Relaxed crystal structures

PbLu15W7ReO48 (P1), relaxed in r2SCANh:
{"group": "P1", "cell": {"a": 7.551, "b": 10.555, "c": 11.235, "alpha": 89.97, "beta": 104.66, "gamma": 90.04}, "sites": [["Pb", "1a", -0.0004, 0.9001, 0.7517], ["Re", "1a", 0.2249, 0.1261, 0.6138], ["Lu", "1a", -0.0017, 0.091, 0.2466], ["Lu", "1a", 0.0001, 0.5918, 0.2501], ["Lu", "1a", -0.0029, 0.4113, 0.7499], ["Lu", "1a", 0.5005, 0.118, 0.2509], ["Lu", "1a", 0.5015, 0.6197, 0.2499], ["Lu", "1a", 0.5036, 0.3811, 0.7509], ["Lu", "1a", 0.5036, 0.8775, 0.7508], ["Lu", "1a", 0.298, 0.1602, 0.9245], ["Lu", "1a", 0.3016, 0.6525, 0.9233], ["Lu", "1a", 0.7018, 0.1609, 0.5778], ["Lu", "1a", 0.699, 0.654, 0.5759], ["Lu", "1a", 0.7011, 0.342, 0.0793], ["Lu", "1a", 0.7052, 0.8423, 0.0787], ["Lu", "1a", 0.3002, 0.3454, 0.4199], ["Lu", "1a", 0.2939, 0.8407, 0.4194], ["W", "1a", 0.2244, 0.6205, 0.613], ["W", "1a", 0.7754, 0.1247, 0.8859], ["W", "1a", 0.7776, 0.6211, 0.8882], ["W", "1a", 0.7808, 0.3776, 0.3863], ["W", "1a", 0.778, 0.8763, 0.3844], ["W", "1a", 0.2199, 0.3778, 0.1135], ["W", "1a", 0.2234, 0.8759, 0.1151], ["O", "1a", 0.0094, 0.0839, 0.8924], ["O", "1a", 0.0098, 0.5724, 0.8853], ["O", "1a", 0.9967, 0.0826, 0.6059], ["O", "1a", 0.9917, 0.5722, 0.6146], ["O", "1a", 0.9886, 0.4292, 0.1126], ["O", "1a", 0.9913, 0.9288, 0.1146], ["O", "1a", 0.0129, 0.4286, 0.387], ["O", "1a", 0.0094, 0.9306, 0.384], ["O", "1a", 0.1454, 0.175, 0.4513], ["O", "1a", 0.1351, 0.6713, 0.4507], ["O", "1a", 0.8558, 0.1741, 0.0524], ["O", "1a", 0.8669, 0.6723, 0.0496], ["O", "1a", 0.8663, 0.328, 0.5488], ["O", "1a", 0.8667, 0.8136, 0.5389], ["O", "1a", 0.1368, 0.3292, 0.9503], ["O", "1a", 0.135, 0.8135, 0.96], ["O", "1a", 0.2085, 0.2431, 0.2281], ["O", "1a", 0.21, 0.7413, 0.2309], ["O", "1a", 0.791, 0.2417, 0.2739], ["O", "1a", 0.7911, 0.741, 0.2694], ["O", "1a", 0.7877, 0.2618, 0.7701], ["O", "1a", 0.7721, 0.7522, 0.7679], ["O", "1a", 0.2081, 0.259, 0.7236], ["O", "1a", 0.2317, 0.7505, 0.7325], ["O", "1a", 0.3085, 0.0341, 0.7687], ["O", "1a", 0.2879, 0.5132, 0.7739], ["O", "1a", 0.6949, 0.0288, 0.7256], ["O", "1a", 0.7131, 0.5158, 0.7259], ["O", "1a", 0.7137, 0.4813, 0.2274], ["O", "1a", 0.7085, 0.9823, 0.2242], ["O", "1a", 0.2879, 0.4823, 0.2727], ["O", "1a", 0.2907, 0.9825, 0.2752], ["O", "1a", 0.3444, 0.0145, 0.0677], ["O", "1a", 0.3518, 0.5139, 0.0714], ["O", "1a", 0.6578, 0.015, 0.4332], ["O", "1a", 0.6498, 0.5138, 0.429], ["O", "1a", 0.6507, 0.4842, 0.9303], ["O", "1a", 0.6573, 0.9821, 0.9302], ["O", "1a", 0.3538, 0.4845, 0.5704], ["O", "1a", 0.3359, 0.9862, 0.5677], ["O", "1a", 0.4385, 0.23, 0.6045], ["O", "1a", 0.4392, 0.7321, 0.5981], ["O", "1a", 0.5584, 0.233, 0.8965], ["O", "1a", 0.562, 0.7296, 0.9006], ["O", "1a", 0.5607, 0.2692, 0.3967], ["O", "1a", 0.5566, 0.7714, 0.391], ["O", "1a", 0.4387, 0.2686, 0.1054], ["O", "1a", 0.4434, 0.7707, 0.108]]}

PbLu15W7TcO48 (P1), relaxed in r2SCANh:
{"group": "P1", "cell": {"a": 7.547, "b": 10.54, "c": 11.228, "alpha": 89.96, "beta": 104.68, "gamma": 90.09}, "sites": [["Pb", "1a", 0.0028, 0.9022, 0.7514], ["Tc", "1a", 0.2203, 0.1254, 0.613], ["Lu", "1a", -0.0018, 0.0912, 0.2465], ["Lu", "1a", 0.0006, 0.5914, 0.2503], ["Lu", "1a", -0.0034, 0.411, 0.7497], ["Lu", "1a", 0.5007, 0.1183, 0.2503], ["Lu", "1a", 0.5016, 0.6194, 0.25], ["Lu", "1a", 0.5031, 0.3806, 0.7496], ["Lu", "1a", 0.5026, 0.8792, 0.7507], ["Lu", "1a", 0.298, 0.1595, 0.9237], ["Lu", "1a", 0.3015, 0.6523, 0.9229], ["Lu", "1a", 0.6974, 0.1613, 0.5776], ["Lu", "1a", 0.6986, 0.6549, 0.576], ["Lu", "1a", 0.701, 0.3425, 0.0791], ["Lu", "1a", 0.7047, 0.8423, 0.0785], ["Lu", "1a", 0.3002, 0.3441, 0.4212], ["Lu", "1a", 0.2941, 0.8419, 0.4196], ["W", "1a", 0.2233, 0.6209, 0.6123], ["W", "1a", 0.7751, 0.1248, 0.8861], ["W", "1a", 0.7782, 0.6216, 0.8881], ["W", "1a", 0.7808, 0.3774, 0.3865], ["W", "1a", 0.7781, 0.8766, 0.3844], ["W", "1a", 0.2203, 0.3776, 0.1136], ["W", "1a", 0.2232, 0.876, 0.1146], ["O", "1a", 0.0091, 0.0827, 0.8926], ["O", "1a", 0.0103, 0.5724, 0.8853], ["O", "1a", 0.9956, 0.0788, 0.6066], ["O", "1a", 0.9908, 0.5719, 0.6138], ["O", "1a", 0.9888, 0.4293, 0.1125], ["O", "1a", 0.991, 0.9287, 0.1138], ["O", "1a", 0.0135, 0.4282, 0.3876], ["O", "1a", 0.0097, 0.9307, 0.3841], ["O", "1a", 0.1433, 0.1739, 0.4509], ["O", "1a", 0.1345, 0.6723, 0.4503], ["O", "1a", 0.8562, 0.1743, 0.0522], ["O", "1a", 0.8673, 0.6727, 0.0495], ["O", "1a", 0.8661, 0.3266, 0.549], ["O", "1a", 0.8669, 0.8147, 0.5396], ["O", "1a", 0.1367, 0.3289, 0.9501], ["O", "1a", 0.1356, 0.8151, 0.9581], ["O", "1a", 0.2088, 0.2426, 0.2281], ["O", "1a", 0.2102, 0.7416, 0.2308], ["O", "1a", 0.7915, 0.2418, 0.2734], ["O", "1a", 0.7909, 0.7412, 0.2695], ["O", "1a", 0.7881, 0.2618, 0.7704], ["O", "1a", 0.7756, 0.7541, 0.7682], ["O", "1a", 0.208, 0.2564, 0.7241], ["O", "1a", 0.2291, 0.7509, 0.7324], ["O", "1a", 0.3029, 0.03, 0.7698], ["O", "1a", 0.2868, 0.5125, 0.7732], ["O", "1a", 0.6958, 0.0285, 0.7259], ["O", "1a", 0.7131, 0.5166, 0.7258], ["O", "1a", 0.7143, 0.4816, 0.2275], ["O", "1a", 0.709, 0.9823, 0.2242], ["O", "1a", 0.2883, 0.482, 0.2729], ["O", "1a", 0.2905, 0.9826, 0.2747], ["O", "1a", 0.3453, 0.0144, 0.0679], ["O", "1a", 0.3522, 0.5138, 0.0714], ["O", "1a", 0.6571, 0.0153, 0.4328], ["O", "1a", 0.6512, 0.5142, 0.4293], ["O", "1a", 0.6511, 0.4847, 0.93], ["O", "1a", 0.6555, 0.9827, 0.9304], ["O", "1a", 0.3542, 0.4863, 0.5697], ["O", "1a", 0.3378, 0.9885, 0.5684], ["O", "1a", 0.4387, 0.2331, 0.6025], ["O", "1a", 0.4386, 0.7336, 0.5987], ["O", "1a", 0.5581, 0.233, 0.896], ["O", "1a", 0.5621, 0.7297, 0.8992], ["O", "1a", 0.5607, 0.2698, 0.3951], ["O", "1a", 0.5567, 0.7715, 0.3914], ["O", "1a", 0.439, 0.2687, 0.1051], ["O", "1a", 0.4428, 0.7702, 0.1072]]}

PbLu15W7TcO48 (P1), relaxed in HSEsol:
{"group": "P1", "cell": {"a": 7.505, "b": 10.483, "c": 11.164, "alpha": 89.96, "beta": 104.76, "gamma": 90.09}, "sites": [["Pb", "1a", 0.0028, 0.9025, 0.7516], ["Tc", "1a", 0.2206, 0.1255, 0.6133], ["Lu", "1a", -0.0019, 0.091, 0.2465], ["Lu", "1a", 0.0005, 0.5911, 0.2503], ["Lu", "1a", -0.0033, 0.4114, 0.7497], ["Lu", "1a", 0.5006, 0.1184, 0.2503], ["Lu", "1a", 0.5014, 0.6196, 0.25], ["Lu", "1a", 0.5031, 0.3807, 0.7495], ["Lu", "1a", 0.5026, 0.8794, 0.7507], ["Lu", "1a", 0.2976, 0.1598, 0.9237], ["Lu", "1a", 0.3012, 0.6529, 0.923], ["Lu", "1a", 0.6974, 0.1618, 0.5775], ["Lu", "1a", 0.6991, 0.6556, 0.5759], ["Lu", "1a", 0.7011, 0.3424, 0.079], ["Lu", "1a", 0.705, 0.842, 0.0783], ["Lu", "1a", 0.2997, 0.3439, 0.4214], ["Lu", "1a", 0.2935, 0.8416, 0.4198], ["W", "1a", 0.2236, 0.621, 0.6128], ["W", "1a", 0.7745, 0.1249, 0.8858], ["W", "1a", 0.7779, 0.6218, 0.8876], ["W", "1a", 0.7802, 0.3774, 0.3863], ["W", "1a", 0.7777, 0.8766, 0.3841], ["W", "1a", 0.2206, 0.3776, 0.1138], ["W", "1a", 0.2234, 0.8761, 0.1149], ["O", "1a", 0.0091, 0.0831, 0.8926], ["O", "1a", 0.0108, 0.5728, 0.8854], ["O", "1a", 0.9964, 0.0794, 0.6064], ["O", "1a", 0.9903, 0.5723, 0.6137], ["O", "1a", 0.9883, 0.4288, 0.1125], ["O", "1a", 0.9904, 0.9283, 0.1138], ["O", "1a", 0.0137, 0.4278, 0.3876], ["O", "1a", 0.01, 0.9303, 0.3839], ["O", "1a", 0.1434, 0.1732, 0.4512], ["O", "1a", 0.1341, 0.6717, 0.4501], ["O", "1a", 0.8562, 0.1739, 0.0524], ["O", "1a", 0.8677, 0.6723, 0.0497], ["O", "1a", 0.8664, 0.327, 0.5492], ["O", "1a", 0.8679, 0.8153, 0.5399], ["O", "1a", 0.1363, 0.3294, 0.9499], ["O", "1a", 0.1346, 0.8158, 0.9577], ["O", "1a", 0.2097, 0.2424, 0.2286], ["O", "1a", 0.2112, 0.7413, 0.231], ["O", "1a", 0.7902, 0.2416, 0.273], ["O", "1a", 0.7896, 0.7409, 0.2692], ["O", "1a", 0.7869, 0.2622, 0.77], ["O", "1a", 0.7756, 0.7547, 0.7678], ["O", "1a", 0.2088, 0.2564, 0.724], ["O", "1a", 0.2294, 0.7513, 0.7328], ["O", "1a", 0.3025, 0.0307, 0.769], ["O", "1a", 0.2863, 0.5131, 0.7726], ["O", "1a", 0.6963, 0.0287, 0.7263], ["O", "1a", 0.7136, 0.5173, 0.7263], ["O", "1a", 0.7145, 0.4814, 0.228], ["O", "1a", 0.7092, 0.9819, 0.2246], ["O", "1a", 0.2877, 0.4818, 0.2724], ["O", "1a", 0.29, 0.9822, 0.2742], ["O", "1a", 0.3458, 0.0145, 0.0682], ["O", "1a", 0.3529, 0.5137, 0.0716], ["O", "1a", 0.6566, 0.0154, 0.4326], ["O", "1a", 0.6503, 0.5141, 0.4291], ["O", "1a", 0.6504, 0.4849, 0.9297], ["O", "1a", 0.6544, 0.983, 0.9301], ["O", "1a", 0.3549, 0.4864, 0.57], ["O", "1a", 0.3377, 0.9889, 0.5687], ["O", "1a", 0.4376, 0.2328, 0.6024], ["O", "1a", 0.4378, 0.7336, 0.5987], ["O", "1a", 0.5587, 0.2333, 0.8964], ["O", "1a", 0.5629, 0.73, 0.8993], ["O", "1a", 0.5613, 0.2698, 0.3956], ["O", "1a", 0.5574, 0.7715, 0.392], ["O", "1a", 0.438, 0.2687, 0.1048], ["O", "1a", 0.4419, 0.7702, 0.1065]]}

Lu16W7ReO47N (P1), relaxed in r2SCANh:
{"group": "P1", "cell": {"a": 7.521, "b": 10.517, "c": 11.19, "alpha": 90.06, "beta": 104.66, "gamma": 89.83}, "sites": [["N", "1a", 0.5642, 0.7261, 0.896], ["Re", "1a", 0.2238, 0.1224, 0.6162], ["Lu", "1a", -0.0054, 0.9022, 0.7509], ["Lu", "1a", -0.0014, 0.0899, 0.2473], ["Lu", "1a", -0.0003, 0.592, 0.2489], ["Lu", "1a", -0.0067, 0.4177, 0.7551], ["Lu", "1a", 0.4996, 0.1198, 0.2518], ["Lu", "1a", 0.5008, 0.6197, 0.2506], ["Lu", "1a", 0.5038, 0.3822, 0.7516], ["Lu", "1a", 0.5086, 0.8756, 0.7508], ["Lu", "1a", 0.2971, 0.1576, 0.9236], ["Lu", "1a", 0.2882, 0.6568, 0.9203], ["Lu", "1a", 0.7049, 0.1601, 0.5787], ["Lu", "1a", 0.7046, 0.6596, 0.5802], ["Lu", "1a", 0.7043, 0.3398, 0.0801], ["Lu", "1a", 0.7042, 0.8387, 0.0779], ["Lu", "1a", 0.2963, 0.3446, 0.4207], ["Lu", "1a", 0.2933, 0.8397, 0.4192], ["W", "1a", 0.2209, 0.6217, 0.6128], ["W", "1a", 0.7792, 0.122, 0.8857], ["W", "1a", 0.7623, 0.6245, 0.8912], ["W", "1a", 0.7793, 0.3782, 0.3878], ["W", "1a", 0.7779, 0.8785, 0.3858], ["W", "1a", 0.2216, 0.3779, 0.1133], ["W", "1a", 0.2222, 0.8782, 0.1132], ["O", "1a", 0.0125, 0.0714, 0.8826], ["O", "1a", 0.0103, 0.577, 0.8826], ["O", "1a", 0.9949, 0.0715, 0.6132], ["O", "1a", 0.988, 0.5717, 0.6112], ["O", "1a", 0.9895, 0.4263, 0.1149], ["O", "1a", 0.9881, 0.9284, 0.1138], ["O", "1a", 0.0117, 0.4277, 0.3861], ["O", "1a", 0.0113, 0.9307, 0.3855], ["O", "1a", 0.1343, 0.1735, 0.457], ["O", "1a", 0.1326, 0.6716, 0.4493], ["O", "1a", 0.8693, 0.173, 0.0485], ["O", "1a", 0.8724, 0.6714, 0.0548], ["O", "1a", 0.868, 0.3267, 0.5498], ["O", "1a", 0.869, 0.8286, 0.548], ["O", "1a", 0.1353, 0.3264, 0.9502], ["O", "1a", 0.1338, 0.8303, 0.9499], ["O", "1a", 0.2109, 0.2416, 0.2313], ["O", "1a", 0.2103, 0.7425, 0.2305], ["O", "1a", 0.7899, 0.24, 0.2733], ["O", "1a", 0.7894, 0.7415, 0.2717], ["O", "1a", 0.7878, 0.259, 0.77], ["O", "1a", 0.7899, 0.7607, 0.7647], ["O", "1a", 0.208, 0.2551, 0.7252], ["O", "1a", 0.2098, 0.7589, 0.7266], ["O", "1a", 0.2967, 0.0234, 0.7702], ["O", "1a", 0.2867, 0.5167, 0.7725], ["O", "1a", 0.7116, 0.0194, 0.7238], ["O", "1a", 0.7082, 0.5188, 0.7252], ["O", "1a", 0.7108, 0.4806, 0.2263], ["O", "1a", 0.7096, 0.9815, 0.226], ["O", "1a", 0.2897, 0.4819, 0.2747], ["O", "1a", 0.2879, 0.9824, 0.2742], ["O", "1a", 0.3475, 0.0172, 0.0705], ["O", "1a", 0.3477, 0.5154, 0.071], ["O", "1a", 0.6529, 0.0173, 0.4316], ["O", "1a", 0.6525, 0.5161, 0.4305], ["O", "1a", 0.6576, 0.4746, 0.9313], ["O", "1a", 0.6559, 0.9842, 0.9296], ["O", "1a", 0.3492, 0.4831, 0.5699], ["O", "1a", 0.3426, 0.9876, 0.5682], ["O", "1a", 0.4375, 0.2252, 0.607], ["O", "1a", 0.4361, 0.7312, 0.6001], ["O", "1a", 0.5591, 0.2271, 0.895], ["O", "1a", 0.5602, 0.2707, 0.3986], ["O", "1a", 0.5609, 0.7721, 0.3955], ["O", "1a", 0.4391, 0.2691, 0.1049], ["O", "1a", 0.4374, 0.7712, 0.1062]]}

Lu15UW7SbO48 (P1), relaxed in r2SCANh:
{"group": "P1", "cell": {"a": 7.582, "b": 10.568, "c": 11.282, "alpha": 89.77, "beta": 104.94, "gamma": 89.96}, "sites": [["Sb", "1a", -0.0509, 0.9075, 0.7262], ["U", "1a", 0.2282, 0.1222, 0.614], ["Lu", "1a", 0.0079, 0.0925, 0.2521], ["Lu", "1a", 0.0007, 0.5926, 0.2503], ["Lu", "1a", -0.0021, 0.41, 0.7524], ["Lu", "1a", 0.4949, 0.1191, 0.2504], ["Lu", "1a", 0.5014, 0.6196, 0.2475], ["Lu", "1a", 0.4992, 0.3814, 0.7537], ["Lu", "1a", 0.4979, 0.8705, 0.7468], ["Lu", "1a", 0.2976, 0.161, 0.9259], ["Lu", "1a", 0.2951, 0.658, 0.9213], ["Lu", "1a", 0.7036, 0.16, 0.5758], ["Lu", "1a", 0.6987, 0.6492, 0.576], ["Lu", "1a", 0.7017, 0.3425, 0.0809], ["Lu", "1a", 0.7057, 0.8411, 0.0781], ["Lu", "1a", 0.3042, 0.3492, 0.4184], ["Lu", "1a", 0.2975, 0.8357, 0.4195], ["W", "1a", 0.2201, 0.6199, 0.6139], ["W", "1a", 0.7843, 0.124, 0.8935], ["W", "1a", 0.7759, 0.62, 0.8885], ["W", "1a", 0.7831, 0.3765, 0.3852], ["W", "1a", 0.7744, 0.8796, 0.3817], ["W", "1a", 0.2192, 0.3798, 0.1126], ["W", "1a", 0.2202, 0.8758, 0.1147], ["O", "1a", 0.0115, 0.0777, 0.8921], ["O", "1a", 0.0072, 0.5728, 0.8857], ["O", "1a", 0.9709, 0.061, 0.6147], ["O", "1a", 0.9876, 0.5696, 0.6155], ["O", "1a", 0.9891, 0.4303, 0.1147], ["O", "1a", 0.9907, 0.9297, 0.1203], ["O", "1a", 0.012, 0.4308, 0.3853], ["O", "1a", 0.0095, 0.9296, 0.3951], ["O", "1a", 0.139, 0.1826, 0.4387], ["O", "1a", 0.1286, 0.6726, 0.4518], ["O", "1a", 0.8649, 0.176, 0.0538], ["O", "1a", 0.8645, 0.6717, 0.0495], ["O", "1a", 0.8723, 0.3225, 0.5469], ["O", "1a", 0.8509, 0.8246, 0.5527], ["O", "1a", 0.1297, 0.3281, 0.9529], ["O", "1a", 0.1278, 0.8121, 0.9653], ["O", "1a", 0.2127, 0.2438, 0.226], ["O", "1a", 0.2129, 0.74, 0.2308], ["O", "1a", 0.7913, 0.2424, 0.2716], ["O", "1a", 0.7944, 0.7439, 0.2703], ["O", "1a", 0.7885, 0.2533, 0.7712], ["O", "1a", 0.7702, 0.7522, 0.7663], ["O", "1a", 0.2092, 0.2675, 0.7377], ["O", "1a", 0.2274, 0.7519, 0.7277], ["O", "1a", 0.3179, 0.0283, 0.7779], ["O", "1a", 0.2878, 0.5173, 0.7763], ["O", "1a", 0.7125, 0.0097, 0.7199], ["O", "1a", 0.7105, 0.5141, 0.7277], ["O", "1a", 0.7126, 0.4824, 0.2263], ["O", "1a", 0.7085, 0.9796, 0.2269], ["O", "1a", 0.2886, 0.4849, 0.2716], ["O", "1a", 0.2886, 0.9834, 0.2785], ["O", "1a", 0.3432, 0.0146, 0.0701], ["O", "1a", 0.348, 0.5159, 0.0688], ["O", "1a", 0.654, 0.0168, 0.4278], ["O", "1a", 0.6504, 0.5109, 0.4284], ["O", "1a", 0.6536, 0.4827, 0.9316], ["O", "1a", 0.666, 0.9806, 0.9277], ["O", "1a", 0.3457, 0.4819, 0.5721], ["O", "1a", 0.362, 0.9725, 0.5656], ["O", "1a", 0.4514, 0.2388, 0.6027], ["O", "1a", 0.4397, 0.7228, 0.5974], ["O", "1a", 0.5627, 0.2304, 0.8996], ["O", "1a", 0.5608, 0.728, 0.9001], ["O", "1a", 0.5626, 0.2695, 0.3939], ["O", "1a", 0.564, 0.7695, 0.3922], ["O", "1a", 0.4388, 0.2708, 0.1037], ["O", "1a", 0.4451, 0.7723, 0.1076]]}

PbLu15W7TcO48 (P1), relaxed in r2SCANh:
{"group": "P1", "cell": {"a": 9.201, "b": 10.543, "c": 11.231, "alpha": 89.95, "beta": 101.97, "gamma": 55.11}, "sites": [["Pb", "1a", 0.0032, 0.9003, 0.7517], ["Tc", "1a", 0.2229, 0.0145, 0.6133], ["Lu", "1a", -0.0012, 0.0921, 0.2465], ["Lu", "1a", 0.0006, 0.591, 0.2505], ["Lu", "1a", -0.0039, 0.4131, 0.7497], ["Lu", "1a", 0.4999, 0.8693, 0.2493], ["Lu", "1a", 0.5024, 0.3674, 0.2514], ["Lu", "1a", 0.5017, 0.1302, 0.7515], ["Lu", "1a", 0.5041, 0.6269, 0.7492], ["Lu", "1a", 0.2978, 0.0107, 0.9239], ["Lu", "1a", 0.3024, 0.501, 0.9227], ["Lu", "1a", -0.3023, 0.3123, 0.5774], ["Lu", "1a", -0.3007, 0.8056, 0.5763], ["Lu", "1a", -0.2971, 0.491, 0.0799], ["Lu", "1a", -0.2969, 0.9911, 0.078], ["Lu", "1a", 0.2994, 0.194, 0.421], ["Lu", "1a", 0.2951, 0.695, 0.4198], ["W", "1a", 0.2222, 0.5095, 0.6121], ["W", "1a", -0.2231, 0.2368, 0.8871], ["W", "1a", -0.2236, 0.7334, 0.8874], ["W", "1a", -0.2201, 0.4877, 0.3869], ["W", "1a", -0.2206, 0.9867, 0.3841], ["W", "1a", 0.2202, 0.2678, 0.1133], ["W", "1a", 0.2236, 0.764, 0.1151], ["O", "1a", 0.0107, 0.0773, 0.893], ["O", "1a", 0.0086, 0.5686, 0.8849], ["O", "1a", -0.0023, 0.0819, 0.6074], ["O", "1a", -0.01, 0.5768, 0.6133], ["O", "1a", -0.011, 0.4357, 0.1131], ["O", "1a", -0.009, 0.9325, 0.1136], ["O", "1a", 0.0127, 0.4224, 0.3876], ["O", "1a", 0.0108, 0.9248, 0.3843], ["O", "1a", 0.1441, 0.1008, 0.4508], ["O", "1a", 0.1348, 0.6056, 0.4505], ["O", "1a", -0.1411, 0.2447, 0.0534], ["O", "1a", -0.135, 0.7409, 0.0485], ["O", "1a", -0.1338, 0.3936, 0.5493], ["O", "1a", -0.1325, 0.881, 0.5394], ["O", "1a", 0.1354, 0.2614, 0.9502], ["O", "1a", 0.1374, 0.746, 0.9586], ["O", "1a", 0.2082, 0.1385, 0.2276], ["O", "1a", 0.2111, 0.6362, 0.2317], ["O", "1a", -0.2066, 0.345, 0.2745], ["O", "1a", -0.2104, 0.8466, 0.2688], ["O", "1a", -0.2122, 0.3683, 0.7707], ["O", "1a", -0.2248, 0.8664, 0.7678], ["O", "1a", 0.2098, 0.1523, 0.7251], ["O", "1a", 0.2289, 0.6358, 0.7319], ["O", "1a", 0.3062, 0.8777, 0.7694], ["O", "1a", 0.2849, 0.3698, 0.774], ["O", "1a", -0.3035, 0.1812, 0.7279], ["O", "1a", -0.2883, 0.6603, 0.7239], ["O", "1a", -0.2867, 0.6253, 0.2276], ["O", "1a", -0.29, 0.127, 0.2245], ["O", "1a", 0.289, 0.3376, 0.2739], ["O", "1a", 0.2901, 0.8376, 0.274], ["O", "1a", 0.3478, 0.8396, 0.0679], ["O", "1a", 0.3496, 0.3402, 0.0717], ["O", "1a", -0.3417, 0.1857, 0.4328], ["O", "1a", -0.3497, 0.6894, 0.4298], ["O", "1a", -0.348, 0.6576, 0.9293], ["O", "1a", -0.3456, 0.1572, 0.9316], ["O", "1a", 0.3514, 0.3095, 0.5702], ["O", "1a", 0.3403, 0.8185, 0.5683], ["O", "1a", 0.4387, 0.0128, 0.6031], ["O", "1a", 0.4386, 0.5149, 0.5984], ["O", "1a", 0.5594, 0.9511, 0.8982], ["O", "1a", 0.5614, 0.4523, 0.8979], ["O", "1a", 0.557, 0.9919, 0.3921], ["O", "1a", 0.561, 0.4901, 0.395], ["O", "1a", 0.4381, 0.0506, 0.1041], ["O", "1a", 0.4442, 0.5474, 0.109]]}
